Relaxed crystal structures

CuMg2AlTe4 (I-4), relaxed in r2SCAN+rVV10:
{"group": "I-4", "cell": {"a": 6.252, "c": 12.313}, "sites": [["Cu", "2a", 0, 0, 0], ["Mg", "2b", 0, 0, 0.5], ["Al", "2c", 0, 0.5, 0.25], ["Mg", "2d", 0, 0.5, 0.75], ["Te", "8g", 0.2256, 0.248, 0.1229]]}

CuMg2InTe4 (I-4), relaxed in r2SCAN+rVV10:
{"group": "I-4", "cell": {"a": 6.334, "c": 12.606}, "sites": [["Cu", "2a", 0, 0, 0], ["Mg", "2b", 0, 0, 0.5], ["In", "2c", 0, 0.5, 0.25], ["Mg", "2d", 0, 0.5, 0.75], ["Te", "8g", 0.2379, 0.2352, 0.1174]]}

LiCu4Mg10In5Te20 (I-4), relaxed in r2SCAN+rVV10:
{"group": "I-4", "cell": {"a": 14.182, "c": 12.668}, "sites": [["Li", "2a", 0, 0, 0], ["Cu", "8g", 0.3985, 0.8, -0.0004], ["Mg", "2b", 0, 0, 0.5], ["Mg", "8g", 0.4011, 0.8014, 0.4994], ["Mg", "2c", 0, 0.5, 0.25], ["Mg", "8g", 0.1004, 0.2015, 0.7473], ["In", "2d", 0, 0.5, 0.75], ["In", "8g", 0.1009, 0.2016, 0.253], ["Te", "8g", 0.1478, 0.0486, 0.1238], ["Te", "8g", 0.5407, 0.8475, 0.116], ["Te", "8g", 0.9417, 0.6469, 0.1186], ["Te", "8g", 0.3421, 0.4466, 0.1167], ["Te", "8g", 0.7441, 0.2456, 0.1162]]}

Cu5Mg9BeAl5Te20 (I-4), relaxed in r2SCAN+rVV10:
{"group": "I-4", "cell": {"a": 13.876, "c": 12.256}, "sites": [["Cu", "2a", 0, 0, 0], ["Cu", "8g", 0.3984, 0.7943, -0.003], ["Be", "2b", 0, 0, 0.5], ["Mg", "8g", 0.4036, 0.8006, 0.5011], ["Mg", "2c", 0, 0.5, 0.25], ["Mg", "8g", 0.0993, 0.1978, 0.7427], ["Al", "2d", 0, 0.5, 0.75], ["Al", "8g", 0.1007, 0.1962, 0.2553], ["Te", "8g", 0.1406, 0.0524, 0.1241], ["Te", "8g", 0.5381, 0.8548, 0.1197], ["Te", "8g", 0.9361, 0.656, 0.1272], ["Te", "8g", 0.3541, 0.4597, 0.11], ["Te", "8g", 0.7431, 0.2512, 0.1236]]}

LiCu4Mg9BeAl5Te20 (I-4), relaxed in r2SCAN+rVV10:
{"group": "I-4", "cell": {"a": 13.891, "c": 12.316}, "sites": [["Li", "2a", 0, 0, 0], ["Cu", "8g", 0.3974, 0.7945, -0.0028], ["Be", "2b", 0, 0, 0.5], ["Mg", "8g", 0.4055, 0.8014, 0.5], ["Mg", "2c", 0, 0.5, 0.25], ["Mg", "8g", 0.1001, 0.1985, 0.7398], ["Al", "2d", 0, 0.5, 0.75], ["Al", "8g", 0.1022, 0.1978, 0.2584], ["Te", "8g", 0.145, 0.054, 0.1308], ["Te", "8g", 0.5372, 0.8556, 0.1187], ["Te", "8g", 0.9355, 0.6562, 0.1283], ["Te", "8g", 0.3536, 0.4603, 0.1089], ["Te", "8g", 0.7454, 0.2499, 0.1218]]}

CuMg2AlTe4 (Pc), relaxed in r2SCAN+rVV10:
{"group": "Pn", "cell": {"a": 8.799, "b": 7.586, "c": 7.22, "beta": 89.94}, "sites": [["Cu", "2a", 0.25, 0.3289, 0], ["Mg", "2a", 0.7539, 0.3325, -0.0041], ["Al", "2a", 0.002, 0.8295, -0.0048], ["Mg", "2a", 0.4994, 0.8415, -0.0061], ["Te", "2a", 0.2605, 0.3249, 0.3569], ["Te", "2a", 0.7416, 0.3476, 0.3825], ["Te", "2a", 0.9889, 0.8162, 0.3588], ["Te", "2a", 0.5151, 0.8426, 0.3808]]}

LiCu4Mg9BeGa5Te20 (I-4), relaxed in r2SCAN+rVV10:
{"group": "I-4", "cell": {"a": 13.895, "c": 12.29}, "sites": [["Li", "2a", 0, 0, 0], ["Cu", "8g", 0.3969, 0.7945, -0.0026], ["Be", "2b", 0, 0, 0.5], ["Mg", "8g", 0.4056, 0.8013, 0.4999], ["Mg", "2c", 0, 0.5, 0.25], ["Mg", "8g", 0.0998, 0.1986, 0.7396], ["Ga", "2d", 0, 0.5, 0.75], ["Ga", "8g", 0.1018, 0.198, 0.2588], ["Te", "8g", 0.1448, 0.0538, 0.1304], ["Te", "8g", 0.5369, 0.8554, 0.1179], ["Te", "8g", 0.9353, 0.656, 0.1277], ["Te", "8g", 0.3534, 0.4599, 0.108], ["Te", "8g", 0.7455, 0.2497, 0.1216]]}

LiCu4Mg9BeAl5Te20 (P1), relaxed in r2SCAN+rVV10:
{"group": "P1", "cell": {"a": 13.902, "b": 13.919, "c": 11.592, "alpha": 53.18, "beta": 53.2, "gamma": 90.08}, "sites": [["Cu", "1a", 0, 0, 0], ["Li", "1a", 0.4001, 0.8002, 0.993], ["Cu", "1a", 0.603, 0.2058, 0.9956], ["Cu", "1a", 0.7896, 0.5988, 0.0057], ["Cu", "1a", 0.2005, 0.396, 0.0071], ["Be", "1a", 0.4994, 0.4986, -0.002], ["Mg", "1a", 0.9011, 0.2989, 0.0027], ["Mg", "1a", 0.0923, 0.6994, 0.0042], ["Mg", "1a", 0.3017, 0.1001, 0.9975], ["Mg", "1a", 0.6995, 0.9017, 1.0003], ["Mg", "1a", 0.7524, 0.2539, 0.4944], ["Mg", "1a", 0.3539, 0.4519, 0.4899], ["Mg", "1a", 0.1566, 0.0594, 0.4857], ["Mg", "1a", 0.9356, 0.6413, 0.5208], ["Mg", "1a", 0.5455, 0.8425, 0.5112], ["Al", "1a", 0.247, 0.748, 0.5067], ["Al", "1a", 0.8471, 0.941, 0.5069], ["Al", "1a", 0.6427, 0.548, 0.5111], ["Al", "1a", 0.4514, 0.1584, 0.4841], ["Al", "1a", 0.0544, 0.3523, 0.4942], ["Te", "1a", 0.0183, 0.9282, 0.2461], ["Te", "1a", 0.736, 0.8231, 0.2475], ["Te", "1a", 0.1763, 0.9851, 0.75], ["Te", "1a", 0.0692, 0.2632, 0.7537], ["Te", "1a", 0.4154, 0.7305, 0.2523], ["Te", "1a", 0.3398, 0.0233, 0.243], ["Te", "1a", 0.9725, 0.58, 0.7638], ["Te", "1a", 0.2623, 0.6578, 0.7655], ["Te", "1a", 0.8078, 0.5307, 0.2525], ["Te", "1a", 0.9356, 0.2158, 0.2544], ["Te", "1a", 0.7795, 0.1865, 0.7495], ["Te", "1a", 0.4736, 0.0767, 0.7329], ["Te", "1a", 0.2416, 0.3489, 0.2219], ["Te", "1a", 0.5345, 0.4321, 0.2173], ["Te", "1a", 0.5748, 0.7545, 0.7717], ["Te", "1a", 0.6475, 0.4602, 0.7828], ["Te", "1a", 0.618, 0.1275, 0.2475], ["Te", "1a", 0.1209, 0.6175, 0.2607], ["Te", "1a", 0.3729, 0.3813, 0.7546], ["Te", "1a", 0.8718, 0.8666, 0.7514]]}
